Relaxed point defects in Cu2ZnGeTeS3 (P1)

Each is one defect in a periodic cell, named by the atoms that it adds and removes. Nearby atoms may have rearranged, and its site needn't be the most stable one. Unless it was free, the lattice is the bulk crystal's, which may come from another functional.

S in place of one Cu atom (Cu11Ge6S19Te6Zn6, charge +1), loosely relaxed in r2SCAN:
48
Lattice="2.7593 8.2246 5.3934 -2.809 -8.2763 5.4979 10.964 0.0575 -0.0506" pbc="T T T"
S 4.123 -1.379 1.332
S 9.547 -1.268 1.29
Te 1.288 1.334 1.347
Te 6.661 1.563 1.513
S 5.963 3.665 2.618
Cu -0.251 -2.628 2.808
Zn 2.825 -0.129 2.839
Cu 10.868 2.916 2.787
Cu 5.296 -2.604 2.872
Zn 8.303 -0.105 2.918
S 9.532 -4.126 3.967
S 1.247 -1.382 4.018
S 12.302 4.179 4.023
S 4.124 -4.158 4.076
S 6.761 -1.366 4.1
S 4.161 1.252 4.084
S 9.687 1.373 4.054
S 7.27 4.176 4.24
Cu 2.567 -2.853 5.157
Cu 2.646 2.54 5.25
Ge -0.082 -5.486 5.308
Cu 8.089 -2.883 5.258
Ge 5.523 -5.374 5.417
Ge 0.072 -0.008 5.406
Ge 5.476 0.018 5.41
Cu 8.22 2.466 5.398
Ge 5.58 5.56 5.407
Ge 11.068 5.603 5.353
S 1.205 -4.134 6.486
S 1.382 1.284 6.722
S 6.813 1.307 6.729
S 6.872 -4.133 6.755
Te 3.99 -1.475 6.823
Te 9.474 -1.376 6.814
Te 4.01 4.09 6.776
Te 9.528 4.149 6.813
Zn 0.076 -3.002 8.21
Zn 5.744 -2.717 8.245
Zn 5.561 2.591 8.217
Zn 11.026 2.559 8.165
Cu 2.547 0.035 8.251
Cu 8.077 0.163 8.251
S 1.395 -1.514 9.511
S 3.998 1.334 9.451
S 9.494 1.388 9.526
S 6.916 -1.253 9.623
Cu 10.83 -0.188 10.673
Cu 5.222 -0.141 10.73

S in place of one Zn atom (Cu12Ge6S19Te6Zn5, charge +1, atomic moments summing to 0.8 μB), loosely relaxed in r2SCAN:
48
Lattice="2.7593 8.2246 5.3934 -2.809 -8.2763 5.4979 10.964 0.0575 -0.0506" pbc="T T T"
S 4.159 -1.325 1.347
S 9.55 -1.315 1.286
Te 6.75 1.431 1.431
Te 1.316 1.525 1.463
Cu -0.196 -2.616 2.814
Zn 2.861 -0.062 2.817
Zn 8.309 -0.112 2.837
Cu 5.248 3.06 2.827
Cu 5.333 -2.511 2.893
Cu 10.706 2.952 2.95
S 4.211 -4.182 4.011
S 1.255 -1.323 4.03
S -1.391 -4.157 4.053
S 9.606 1.335 4.126
S 4.159 1.411 4.111
S 6.804 4.225 4.065
S 12.163 4.27 4.062
S 6.833 -1.369 4.157
Cu 2.754 -2.745 5.011
Ge -0.025 -5.56 5.219
Cu 2.494 2.675 5.275
Cu 8.076 2.68 5.252
Cu 13.636 8.248 5.34
Ge 5.496 -5.416 5.448
Cu 8.17 -2.857 5.412
Ge 5.556 0.067 5.395
Ge 10.976 5.594 5.37
Ge 5.551 5.681 5.387
Ge 0.032 -0.021 5.487
S 1.602 -4.277 6.225
S 1.345 1.337 6.747
S 6.947 1.294 6.707
S 6.81 -4.143 6.775
Te 3.974 -1.387 6.787
Te 4.038 4.127 6.763
Te 9.432 4.166 6.814
Te 9.683 -1.568 7.016
S 0.79 -3.523 7.893
Zn 5.621 2.6 8.132
Zn 10.988 2.631 8.179
Zn 5.546 -2.838 8.258
Cu 2.529 0.083 8.268
Cu 8.106 0.064 8.257
S 4.084 1.313 9.393
S 9.502 1.39 9.539
S 6.819 -1.356 9.552
S 1.422 -1.2 9.725
Cu 5.321 -0.1 10.755

Te in place of one Cu atom (Cu11Ge6S18Te7Zn6, charge +3), loosely relaxed in r2SCAN:
48
Lattice="2.7593 8.2246 5.3934 -2.809 -8.2763 5.4979 10.964 0.0575 -0.0506" pbc="T T T"
S 4.178 -1.355 1.311
S 9.597 -1.288 1.258
Te 6.79 1.393 1.332
Te 1.335 1.411 1.374
Zn 2.774 -0.219 2.728
Cu -0.215 -2.633 2.799
Cu 10.854 2.954 2.791
Cu 5.303 -2.608 2.862
Zn 8.372 -0.122 2.867
Te 5.052 3.141 2.975
S -1.375 -4.175 4.037
S 1.259 -1.394 4.036
S 9.698 1.391 4.021
S 12.304 4.195 4.026
S 4.133 -4.147 4.063
S 6.815 -1.396 4.052
S 7.074 4.208 4.194
S 4.029 1.073 4.262
Cu 8.127 -2.882 5.244
Cu 2.671 -2.807 5.172
Ge -0.016 -5.5 5.275
Cu 2.606 2.576 5.302
Cu 8.219 2.57 5.305
Ge 11.066 5.608 5.345
Ge 5.559 -5.346 5.388
Ge 0.079 0.035 5.395
Ge 5.584 5.627 5.428
Ge 5.639 -0.081 5.477
S 1.22 -3.95 6.481
S 6.895 -4.124 6.728
S 6.905 1.335 6.692
Te 9.467 -1.339 6.782
S 1.379 1.302 6.751
Te 4.044 4.102 6.778
Te 9.518 4.162 6.787
Te 4.009 -1.446 6.875
Zn 5.706 -2.818 8.225
Zn 5.617 2.582 8.179
Zn 11.029 2.593 8.174
Zn 0.003 -2.827 8.329
Cu 2.573 0.103 8.267
Cu 8.092 0.166 8.259
S 4.07 1.349 9.442
S 1.423 -1.417 9.539
S 6.911 -1.333 9.538
S 9.512 1.394 9.521
Cu 5.322 -0.135 10.707
Cu 10.853 -0.12 10.701

Te in place of one Cu atom (Cu11Ge6S18Te7Zn6, charge +1), loosely relaxed in r2SCAN:
48
Lattice="2.7593 8.2246 5.3934 -2.809 -8.2763 5.4979 10.964 0.0575 -0.0506" pbc="T T T"
S 9.674 -1.355 1.221
Te 1.399 1.323 1.347
Te 6.774 1.354 1.277
S 3.972 -1.811 1.886
Zn 8.373 -0.14 2.712
Cu -0.149 -2.625 2.843
Cu 5.39 2.882 2.753
Cu 10.909 2.871 2.77
Zn 2.816 -0.135 3.028
Cu 5.621 -2.739 3.109
S 9.539 -4.005 4.044
S 9.65 1.381 3.964
S 1.434 4.057 4.017
S 6.87 4.113 3.959
S 6.9 -1.261 4.142
S 4.231 1.368 4.082
S 4.201 -4.148 4.193
S 1.245 -1.395 4.168
Cu 8.147 2.626 5.188
Ge 5.637 5.614 5.237
Cu 8.052 -2.858 5.336
Cu 2.686 2.587 5.274
Ge 11.179 5.53 5.281
Ge 5.596 -5.469 5.402
Ge -0.036 -5.321 5.377
Cu 2.649 -2.846 5.361
Ge 0 0.048 5.4
Ge 5.594 0.118 5.427
Te 7.178 8.084 5.449
S 1.368 -4.162 6.725
S 1.342 1.36 6.656
S 6.943 1.398 6.722
Te 9.553 4.148 6.707
Te 4.049 4.174 6.693
S 6.881 -4.192 6.756
Te 9.472 -1.347 6.828
Te 4.065 -1.34 6.865
Zn 5.72 2.812 8.079
Zn 0.09 -2.925 8.228
Zn 5.632 -2.9 8.248
Cu 2.47 0.149 8.197
Zn 11.079 2.672 8.157
Cu 8.067 0.135 8.295
S 3.869 1.732 9.174
S 1.337 -1.38 9.438
S 7.033 -1.504 9.478
S 9.575 1.394 9.455
Cu 10.845 -0.11 10.656

Te in place of one Cu atom (Cu11Ge6S18Te7Zn6, charge +2, atomic moments summing to 0.7 μB), loosely relaxed in r2SCAN:
48
Lattice="2.7593 8.2246 5.3934 -2.809 -8.2763 5.4979 10.964 0.0575 -0.0506" pbc="T T T"
S 4.203 -1.377 1.282
S 9.593 -1.25 1.257
Te 6.767 1.45 1.392
Te 1.425 1.455 1.395
Te 4.517 2.887 2.645
Cu -0.219 -2.601 2.772
Zn 2.864 -0.256 2.766
Cu 10.86 2.93 2.785
Cu 5.325 -2.601 2.869
Zn 8.357 -0.099 2.883
S 9.525 -4.093 3.912
S 1.254 -1.365 3.998
S 9.693 1.398 4.049
S 12.301 4.2 4.037
S 4.183 -4.167 4.055
S 6.828 -1.392 4.083
S 6.992 4.149 4.147
S 4.062 0.998 4.364
Cu 2.774 -2.742 5.094
Ge -0.036 -5.401 5.209
Cu 8.14 -2.881 5.27
Cu 2.631 2.586 5.298
Cu 8.165 2.589 5.294
Ge 5.567 -5.355 5.441
Ge 0.087 0.028 5.397
Ge 5.665 5.544 5.364
Ge 11.063 5.625 5.352
Ge 5.667 -0.098 5.553
S 1.188 -3.813 6.3
S 1.383 1.305 6.748
S 6.929 1.334 6.747
S 6.901 -4.112 6.756
Te 9.486 -1.335 6.802
Te 4.067 4.121 6.78
Te 9.514 4.159 6.763
Te 4.041 -1.486 6.918
Zn 10.996 2.578 8.146
Zn 5.598 2.588 8.189
Zn 5.649 -2.905 8.335
Cu 2.598 0.108 8.259
Cu 8.122 0.161 8.315
Zn 0.041 -2.795 8.383
S 6.908 -1.353 9.534
S 4.066 1.367 9.464
S 1.461 -1.407 9.575
S 9.549 1.394 9.573
Cu 5.368 -0.114 10.729
Cu -0.058 -0.145 10.793

Te in place of one Zn atom (Cu12Ge6S18Te7Zn5, charge +2), relaxed in r2SCAN:
48
Lattice="2.7593 8.2246 5.3934 -2.809 -8.2763 5.4979 10.964 0.0575 -0.0506" pbc="T T T"
S 4.201 -1.319 1.344
S 9.603 -1.314 1.256
Te 6.78 1.436 1.406
Te 1.353 1.5 1.425
Cu -0.173 -2.618 2.816
Zn 2.882 -0.074 2.808
Zn 8.323 -0.113 2.784
Cu 10.639 2.891 2.828
Cu 5.286 3.004 2.834
Cu 5.341 -2.54 2.898
S -1.367 -4.155 4.037
S 4.193 -4.164 4.021
S 1.288 -1.335 4.015
S 6.81 4.218 4.035
S 6.841 -1.357 4.115
S 9.602 1.326 4.104
S 4.185 1.385 4.098
S 12.042 4.088 4.16
Cu 2.715 -2.794 5.086
Ge 0.015 -5.503 5.242
Cu 8.079 2.676 5.226
Cu 8.141 -2.88 5.316
Cu 2.565 2.587 5.307
Ge 5.495 -5.415 5.422
Ge 0.089 0.014 5.413
Ge 5.581 0.065 5.387
Ge 5.64 5.635 5.442
Ge 10.947 5.667 5.406
S 1.565 -4.263 6.336
S 6.822 -4.133 6.727
S 6.936 1.328 6.693
Te 4.004 -1.391 6.777
S 1.356 1.31 6.764
Te 4.047 4.126 6.771
Te 9.442 4.16 6.794
Te 9.538 -1.448 6.891
Zn 5.565 -2.852 8.231
Cu 2.59 0.093 8.25
Zn 5.624 2.594 8.157
Zn 11.004 2.637 8.174
Cu 8.079 0.12 8.256
Te 0.419 -3.35 8.412
S 4.082 1.325 9.419
S 6.829 -1.357 9.518
S 9.506 1.41 9.51
S 1.465 -1.198 9.712
Cu 5.352 -0.101 10.737
Cu 10.823 -0.001 10.793

Te in place of one Zn atom (Cu12Ge6S18Te7Zn5, charge +1, atomic moments summing to 0.7 μB), loosely relaxed in r2SCAN:
48
Lattice="2.7593 8.2246 5.3934 -2.809 -8.2763 5.4979 10.964 0.0575 -0.0506" pbc="T T T"
S 9.611 -1.305 1.249
S 4.179 -1.298 1.332
Te 6.789 1.448 1.395
Te 1.363 1.515 1.4
Cu -0.188 -2.597 2.839
Zn 2.866 -0.059 2.813
Zn 8.326 -0.098 2.772
Cu 10.661 2.932 2.793
Cu 5.314 -2.522 2.881
Cu 5.311 2.993 2.903
S 4.187 -4.169 4.004
S -1.373 -4.143 4.04
S 1.274 -1.296 4.019
S 6.823 -1.341 4.087
S 4.186 1.365 4.124
S 9.601 1.374 4.053
S 6.858 4.225 4.061
S 12.032 4.033 4.237
Cu 2.713 -2.762 5.057
Ge 0.041 -5.467 5.239
Cu 8.102 2.662 5.245
Cu 8.135 -2.831 5.287
Ge 5.502 -5.403 5.413
Ge 0.03 0.043 5.41
Ge 5.584 0.059 5.397
Cu 2.608 2.552 5.383
Ge 5.642 5.615 5.443
Ge 10.955 5.661 5.41
S 1.615 -4.282 6.304
S 6.832 -4.102 6.702
S 6.913 1.343 6.696
Te 4.005 -1.405 6.781
Te 9.534 -1.386 6.834
S 1.335 1.291 6.779
Te 4.048 4.14 6.807
Te 9.447 4.173 6.811
Zn 5.583 -2.843 8.237
Cu 8.082 0.132 8.245
Zn 5.595 2.576 8.168
Zn 11.013 2.642 8.179
Cu 2.546 0.042 8.257
Te 0.422 -3.535 8.465
S 4.042 1.303 9.405
S 6.847 -1.346 9.52
S 9.513 1.409 9.511
S 1.433 -1.309 9.673
Cu 5.353 -0.089 10.73
Cu 10.855 -0.02 10.763

Cu in place of one S atom (Cu13Ge6S17Te6Zn6, charge +1), loosely relaxed in r2SCAN:
48
Lattice="2.7593 8.2246 5.3934 -2.809 -8.2763 5.4979 10.964 0.0575 -0.0506" pbc="T T T"
S 9.541 -1.281 1.238
S 4.154 -1.335 1.308
Te 1.377 1.469 1.285
Te 6.656 1.516 1.341
Zn 2.809 -0.067 2.738
Cu -0.268 -2.593 2.797
Cu 5.315 -2.598 2.826
Zn 8.248 -0.058 2.771
Cu 10.845 2.901 2.768
Cu 5.488 2.792 3.191
S 4.126 -4.185 4.014
S 1.243 -1.329 3.997
S 9.619 1.383 4.017
S 12.3 4.179 3.988
S -1.331 -4.138 4.089
S 6.78 -1.368 4.067
S 4.097 1.328 4.137
S 6.878 4.209 4.116
Cu 2.774 -2.675 4.941
Cu 8.123 -2.856 5.267
Cu 2.569 2.625 5.312
Cu 8.074 2.604 5.283
Ge 11.037 5.589 5.305
Ge 5.515 -5.394 5.408
Ge 0.204 -5.278 5.441
Ge 5.51 -0.007 5.39
Ge 0.033 0.051 5.401
Ge 5.581 5.594 5.43
Cu 1.879 -4.191 6.725
S 6.847 -4.124 6.72
S 1.348 1.324 6.742
S 6.863 1.263 6.708
Te 9.586 -1.441 6.826
Te 4.021 4.122 6.81
Te 9.52 4.119 6.771
Te 3.913 -1.458 6.857
Zn 5.595 -2.883 8.235
Zn 5.543 2.519 8.164
Zn 11.07 2.635 8.242
Zn 0.237 -3.027 8.288
Cu 2.503 0.092 8.305
Cu 8.087 0.078 8.265
S 6.84 -1.388 9.518
S 3.993 1.351 9.451
S 9.492 1.396 9.503
S 1.392 -1.434 9.579
Cu 5.291 -0.115 10.69
Cu 10.839 -0.113 10.697

Cu in place of one S atom (Cu13Ge6S17Te6Zn6, charge -1), loosely relaxed in r2SCAN:
48
Lattice="2.7593 8.2246 5.3934 -2.809 -8.2763 5.4979 10.964 0.0575 -0.0506" pbc="T T T"
S 9.511 -1.24 1.242
Te 1.49 1.62 1.246
S 4.188 -1.313 1.342
Te 6.6 1.644 1.396
Zn 2.833 0.039 2.697
Cu -0.293 -2.588 2.763
Cu 5.358 -2.589 2.818
Zn 8.189 -0.01 2.758
Cu 10.852 2.908 2.763
Cu 5.14 3.13 3.175
S 4.212 -4.276 3.88
S 1.252 -1.277 3.882
S -1.331 -4.156 4.045
S 9.641 1.366 4.011
S 12.291 4.219 3.989
S 6.822 -1.384 4.085
S 4.155 1.342 4.126
S 6.9 4.122 4.264
Cu 2.781 -2.734 4.649
Ge 0.408 -5.208 5.287
Cu 8.179 -2.854 5.3
Cu 2.596 2.647 5.272
Ge 11.04 5.588 5.303
Ge 5.524 -5.433 5.382
Ge 5.415 -0.138 5.427
Ge 0.045 -0.004 5.39
Cu 8.137 2.475 5.36
Ge 5.617 5.612 5.457
Cu 1.994 -4.013 6.593
S 6.836 -4.129 6.708
S 6.876 1.117 6.711
S 1.384 1.288 6.704
Te 3.688 -1.792 6.838
Te 4.051 4.113 6.832
Te 9.566 4.101 6.774
Te 9.753 -1.57 6.879
Zn 5.571 2.407 8.107
Cu 8.175 -0.045 8.224
Zn 11.113 2.612 8.214
Zn 5.516 -2.98 8.296
Cu 2.49 -0.022 8.25
Zn 0.57 -3.297 8.405
S 4.028 1.223 9.354
S 6.82 -1.417 9.501
S 9.52 1.36 9.482
S 1.373 -1.411 9.708
Cu 5.351 -0.107 10.711
Cu 10.855 -0.018 10.795

Cu in place of one S atom (Cu13Ge6S17Te6Zn6, charge -3), loosely relaxed in r2SCAN:
48
Lattice="2.7593 8.2246 5.3934 -2.809 -8.2763 5.4979 10.964 0.0575 -0.0506" pbc="T T T"
S 9.468 -1.142 1.236
S 4.173 -1.286 1.347
Te 1.506 1.617 1.26
Te 6.5 1.753 1.413
Cu -0.378 -2.564 2.732
Cu 10.883 2.995 2.724
Zn 2.818 0.032 2.759
Zn 8.127 0.068 2.791
Cu 5.379 -2.511 2.854
Cu 4.875 3.065 3.486
S 4.205 -4.194 3.877
S 1.196 -1.308 3.866
S 9.666 1.43 3.963
S 12.278 4.303 4.005
S -1.33 -4.152 4.058
S 6.873 -1.336 4.1
S 4.147 1.13 4.275
S 6.829 4.133 4.268
Cu 2.361 -3.093 4.696
Cu 2.666 2.674 5.183
Ge 0.471 -5.186 5.279
Cu 8.176 -2.831 5.3
Cu 8.288 2.681 5.273
Ge 11.002 5.68 5.283
Cu 8.097 -8.187 5.443
Ge 5.486 -5.401 5.368
Ge 0.028 0.011 5.362
Ge 5.592 5.652 5.458
Ge 5.548 -0.209 5.782
S 6.805 -4.084 6.711
S 1.375 1.322 6.672
S 7.129 1.373 6.698
Cu 2.008 -4.267 6.802
Te 3.385 -2.036 6.777
Te 4.036 4.139 6.836
Te 9.589 4.2 6.796
Te 9.757 -1.547 6.882
Zn 5.676 2.44 8.079
Zn 5.34 -2.925 8.204
Cu 2.521 -0.049 8.183
Cu 8.168 0.012 8.215
Zn 11.114 2.625 8.201
Zn 0.56 -3.3 8.428
S 4.051 1.251 9.273
S 6.746 -1.37 9.449
S 9.543 1.396 9.49
S 1.347 -1.37 9.725
Cu 5.318 -0.052 10.706

Cu in place of one S atom (Cu13Ge6S17Te6Zn6, charge -2, atomic moments summing to 0.7 μB), loosely relaxed in r2SCAN:
48
Lattice="2.7593 8.2246 5.3934 -2.809 -8.2763 5.4979 10.964 0.0575 -0.0506" pbc="T T T"
S 9.475 -1.177 1.23
S 4.18 -1.289 1.349
Te 1.517 1.641 1.253
Te 6.536 1.737 1.404
Cu -0.355 -2.558 2.742
Zn 2.808 0.026 2.725
Cu 10.867 2.965 2.731
Cu 5.385 -2.542 2.824
Zn 8.154 0.047 2.769
Cu 4.949 3.135 3.461
S 4.201 -4.205 3.875
S 1.209 -1.287 3.881
S 9.653 1.411 3.98
S 12.272 4.283 3.99
S -1.331 -4.141 4.055
S 6.859 -1.353 4.08
S 4.137 1.215 4.203
S 6.865 4.133 4.299
Cu 2.446 -3.003 4.717
Cu 2.645 2.692 5.206
Ge 0.457 -5.163 5.274
Cu 8.176 -2.828 5.304
Cu 8.213 2.562 5.339
Ge 11.005 5.64 5.292
Cu 8.094 -8.188 5.431
Ge 5.49 -5.394 5.367
Ge 0.029 0.019 5.377
Ge 5.6 5.65 5.466
Ge 5.456 -0.198 5.585
S 6.805 -4.089 6.707
S 6.981 1.241 6.709
S 1.382 1.32 6.678
Cu 2.036 -4.226 6.775
Te 3.484 -1.946 6.826
Te 4.035 4.142 6.834
Te 9.577 4.149 6.789
Te 9.747 -1.534 6.89
Zn 5.622 2.445 8.093
Cu 2.496 -0.015 8.22
Cu 8.158 0.001 8.233
Zn 11.12 2.622 8.21
Zn 5.408 -2.943 8.258
Zn 0.556 -3.269 8.411
S 4.036 1.26 9.31
S 6.765 -1.383 9.483
S 9.52 1.398 9.494
S 1.355 -1.367 9.725
Cu 5.325 -0.054 10.713

Cu in place of one Te atom (Cu13Ge6S18Te5Zn6, charge -1), loosely relaxed in r2SCAN:
48
Lattice="2.7593 8.2246 5.3934 -2.809 -8.2763 5.4979 10.964 0.0575 -0.0506" pbc="T T T"
S 4.046 -1.257 1.34
S 9.676 -1.312 1.254
Cu 1.147 1.47 1.317
Te 6.819 1.42 1.365
Zn 2.484 0.092 2.685
Cu 5.28 -2.538 2.809
Zn 8.363 -0.113 2.773
Cu 5.344 2.919 2.83
Cu -0.113 -2.577 2.865
Cu 10.835 2.836 2.885
S -1.341 -4.073 4.033
S 4.128 1.343 3.994
S 1.386 4.078 4.024
S 6.848 4.198 4.018
S 4.193 -4.138 4.094
S 1.34 -1.387 4.137
S 6.794 -1.338 4.053
S 9.639 1.348 4.093
Cu 2.591 -2.966 5.321
Cu 8.102 -2.851 5.25
Ge 5.523 0.089 5.341
Cu 2.67 2.591 5.269
Cu 8.097 2.658 5.252
Ge 11.102 5.585 5.307
Ge 5.57 -5.431 5.412
Ge 0.094 0.015 5.428
Ge 5.614 5.605 5.377
Ge -0.158 -5.593 5.478
S 6.979 -4.225 6.746
S 1.418 1.325 6.737
S 6.881 1.355 6.694
Te 9.507 4.171 6.747
S 1.325 -4.21 6.755
Te 4.048 -1.429 6.796
Te 9.514 -1.363 6.819
Te 4.079 4.122 6.796
Zn 5.655 -2.89 8.223
Zn 5.609 2.585 8.241
Zn 11.123 2.722 8.155
Zn 0.152 -2.921 8.257
Cu 2.648 0.104 8.274
Cu 8.11 0.176 8.271
S 6.896 -1.373 9.514
S 4.105 1.37 9.5
S 9.636 1.413 9.504
S 1.417 -1.373 9.569
Cu 5.345 -0.163 10.725
Cu 10.818 -0.127 10.689

Cu in place of one Te atom (Cu13Ge6S18Te5Zn6, charge -3), loosely relaxed in r2SCAN:
48
Lattice="2.7593 8.2246 5.3934 -2.809 -8.2763 5.4979 10.964 0.0575 -0.0506" pbc="T T T"
Cu 0.315 0.059 0.335
S 3.968 -1.357 1.346
S 9.636 -1.18 1.33
Te 6.787 1.413 1.363
Cu 1.404 1.848 1.674
Zn 1.903 -0.357 2.116
Cu 5.34 -2.555 2.768
Cu -0.144 -2.545 2.83
Zn 8.304 -0.139 2.808
Cu 5.39 2.939 2.835
Cu 10.476 2.902 2.925
S 1.676 3.291 3.392
S 4.201 -4.157 4.014
S 4.32 1.291 4.016
S 6.882 4.207 4.019
S -1.317 -4.068 4.064
S 1.326 -1.39 4.147
S 6.817 -1.389 4.115
S 9.553 1.309 4.166
Ge 11.371 5.72 5.031
Cu 2.744 -2.869 5.23
Cu 2.679 2.357 5.213
Cu 8.148 -2.862 5.315
Cu 8.144 2.756 5.333
Ge 5.572 5.531 5.327
Ge 5.529 -5.443 5.39
Ge 5.625 0.13 5.375
Ge 0.057 -0.013 5.461
Ge -0.083 -5.472 5.558
S 1.532 -4.111 6.661
Te 3.956 4.075 6.726
Te 9.66 4.317 6.65
S 6.832 -4.147 6.754
Te 4.043 -1.33 6.798
S 1.363 1.305 6.772
S 6.937 1.42 6.758
Te 9.512 -1.397 6.931
Zn 0.139 -3.143 8.231
Zn 5.52 2.599 8.211
Zn 11.045 2.79 8.168
Zn 5.62 -2.734 8.276
Cu 2.538 0.07 8.351
Cu 8.129 0.227 8.354
S 4.013 1.407 9.511
S 1.327 -1.471 9.588
S 6.772 -1.211 9.561
S 9.688 1.437 9.589
Cu 5.176 -0.128 10.791

Cu in place of one Te atom (Cu13Ge6S18Te5Zn6, charge -2, atomic moments summing to 0.8 μB), loosely relaxed in r2SCAN:
48
Lattice="2.7593 8.2246 5.3934 -2.809 -8.2763 5.4979 10.964 0.0575 -0.0506" pbc="T T T"
Cu 0.237 0.146 0.282
S 3.958 -1.352 1.328
S 9.712 -1.164 1.404
Te 6.786 1.407 1.363
Cu 1.393 1.901 1.697
Zn 1.924 -0.356 2.057
Cu 5.328 -2.544 2.771
Zn 8.308 -0.12 2.817
Cu 5.379 2.944 2.82
Cu -0.143 -2.599 2.893
Cu 10.454 2.939 2.942
S 1.651 3.322 3.426
S 4.202 -4.163 4.016
S 4.319 1.284 4.01
S 6.877 4.196 4.016
S -1.314 -4.133 4.106
S 1.336 -1.354 4.106
S 6.822 -1.391 4.107
S 9.559 1.328 4.171
Ge 11.406 5.737 5.053
Cu 2.721 -2.869 5.23
Cu 2.694 2.351 5.209
Cu 8.147 -2.873 5.307
Cu 8.152 2.769 5.344
Ge 5.565 5.519 5.314
Ge 5.521 -5.449 5.402
Ge 5.628 0.124 5.371
Ge -0.063 -5.521 5.531
Ge 0.058 -0.004 5.454
S 1.485 -4.141 6.641
S 6.829 -4.143 6.745
Te 3.955 4.068 6.726
Te 9.682 4.338 6.673
Te 4.051 -1.341 6.798
S 1.371 1.298 6.76
S 6.94 1.411 6.762
Te 9.512 -1.392 6.907
Zn 0.111 -3.125 8.224
Zn 5.531 2.601 8.205
Zn 11.04 2.751 8.155
Zn 5.629 -2.736 8.292
Cu 2.536 0.058 8.328
Cu 8.132 0.208 8.353
S 3.999 1.393 9.507
S 1.327 -1.467 9.581
S 6.795 -1.22 9.578
S 9.697 1.419 9.601
Cu 5.181 -0.122 10.788

Cu in place of one Ge atom (Cu13Ge5S18Te6Zn6, charge -3), loosely relaxed in r2SCAN:
48
Lattice="2.7593 8.2246 5.3934 -2.809 -8.2763 5.4979 10.964 0.0575 -0.0506" pbc="T T T"
S 9.625 -1.348 1.267
Te 6.769 1.363 1.296
S 4.162 -1.393 1.372
Te 1.311 1.354 1.397
Cu -0.125 -2.677 2.847
Zn 2.952 -0.157 2.782
Zn 8.331 -0.088 2.762
Cu 5.395 2.885 2.818
Cu 10.834 2.925 2.788
Cu 5.322 -2.585 2.888
S 9.65 1.379 4.047
S 6.847 4.119 4.038
S 12.319 4.201 3.991
S -1.354 -4.168 4.129
S 4.133 -4.14 4.099
S 1.321 -1.373 4.069
S 6.82 -1.321 4.086
S 4.172 1.385 4.097
Cu 8.094 2.621 5.218
Cu 8.064 8.024 5.244
Cu 2.606 -2.877 5.319
Cu 8.085 -2.861 5.273
Cu 2.687 2.695 5.325
Ge 11.066 5.584 5.33
Cu 5.689 5.666 5.263
Ge 0.034 -5.467 5.439
Ge 5.505 -5.415 5.411
Ge 0.092 0.032 5.404
Ge 5.547 0.088 5.401
S 6.849 -4.13 6.718
S 1.398 1.382 6.686
S 6.869 1.36 6.739
Te 4.126 4.195 6.74
S 1.355 -4.174 6.769
Te 9.483 -1.359 6.786
Te 9.51 4.141 6.785
Te 4.016 -1.369 6.865
Zn 11.082 2.634 8.182
Zn 5.47 2.66 8.169
Zn 5.51 -2.997 8.298
Zn 0.141 -2.82 8.307
Cu 2.502 0.142 8.278
Cu 8.042 0.118 8.278
S 1.379 -1.385 9.516
S 6.855 -1.433 9.511
S 4.031 1.338 9.521
S 9.524 1.406 9.478
Cu 10.824 -0.142 10.647

Cu in place of one Ge atom (Cu13Ge5S18Te6Zn6, charge -2, atomic moments summing to 0.8 μB), loosely relaxed in r2SCAN:
48
Lattice="2.7593 8.2246 5.3934 -2.809 -8.2763 5.4979 10.964 0.0575 -0.0506" pbc="T T T"
S 9.627 -1.349 1.266
Te 6.766 1.366 1.326
S 4.12 -1.422 1.358
Te 1.309 1.361 1.398
Cu -0.12 -2.68 2.848
Zn 2.93 -0.155 2.786
Zn 8.342 -0.098 2.766
Cu 5.391 2.884 2.838
Cu 10.849 2.934 2.8
Cu 5.322 -2.568 2.875
S 9.653 1.379 4.043
S 6.878 4.103 4.031
S 12.32 4.224 4.002
S -1.343 -4.173 4.128
S 4.134 -4.134 4.097
S 1.317 -1.376 4.075
S 6.816 -1.331 4.081
S 4.175 1.372 4.093
Cu 8.109 2.614 5.234
Cu 5.679 5.64 5.224
Cu 2.605 -2.88 5.321
Cu 8.081 -2.868 5.274
Cu 2.679 2.686 5.304
Ge 11.056 5.596 5.338
Cu 8.062 8.034 5.276
Ge 0.039 -5.462 5.449
Ge 5.496 -5.429 5.397
Ge 0.088 0.034 5.396
Ge 5.551 0.077 5.41
S 6.845 -4.155 6.711
S 1.391 1.383 6.683
S 6.868 1.362 6.736
Te 4.133 4.208 6.735
S 1.356 -4.166 6.777
Te 9.487 -1.352 6.778
Te 9.512 4.139 6.786
Te 4.013 -1.375 6.865
Zn 11.078 2.632 8.189
Zn 5.481 2.657 8.176
Zn 5.528 -2.991 8.28
Zn 0.14 -2.812 8.305
Cu 8.048 0.12 8.27
Cu 2.505 0.152 8.263
S 1.376 -1.358 9.514
S 6.853 -1.423 9.511
S 4.032 1.344 9.523
S 9.519 1.402 9.477
Cu 10.822 -0.13 10.662

Zn in place of one S atom (Cu12Ge6S17Te6Zn7, charge -2), loosely relaxed in r2SCAN:
48
Lattice="2.7593 8.2246 5.3934 -2.809 -8.2763 5.4979 10.964 0.0575 -0.0506" pbc="T T T"
S 9.512 -1.192 1.225
S 4.203 -1.32 1.334
Te 1.496 1.574 1.257
Te 6.576 1.642 1.417
Cu -0.327 -2.61 2.716
Zn 2.869 0.01 2.74
Cu 10.861 2.929 2.723
Zn 8.186 -0.012 2.796
Cu 5.368 -2.535 2.888
Cu 4.994 3.076 3.293
S 1.218 -1.306 3.837
S 4.21 -4.249 3.894
S -1.337 -4.19 4.01
S 9.682 1.38 3.975
S 12.242 4.219 4.043
S 6.879 -1.361 4.117
S 4.171 1.212 4.203
S 6.851 4.127 4.205
Cu 2.577 -2.902 4.654
Ge 0.355 -5.305 5.213
Cu 2.658 2.629 5.234
Cu 8.296 2.674 5.224
Cu 8.192 -2.867 5.29
Ge 11.013 5.655 5.303
Ge 5.511 -5.431 5.376
Ge 0.052 -0.023 5.365
Ge 5.622 5.614 5.456
Ge 5.592 -0.105 5.724
S 6.833 -4.127 6.701
Zn 1.822 -4.013 6.742
Te 3.538 -1.916 6.727
S 1.378 1.284 6.686
S 7.186 1.376 6.699
Te 4.077 4.101 6.827
Te 9.564 4.188 6.782
Te 9.783 -1.604 6.874
Zn 5.687 2.407 8.068
Zn 5.41 -2.944 8.198
Cu 2.521 -0.072 8.186
Cu 8.205 -0.02 8.198
Zn 11.079 2.6 8.159
Zn 0.469 -3.338 8.615
S 4.065 1.213 9.274
S 6.795 -1.4 9.431
S 9.549 1.372 9.497
S 1.376 -1.407 9.72
Cu 5.355 -0.103 10.689
Cu 10.869 0.002 10.813
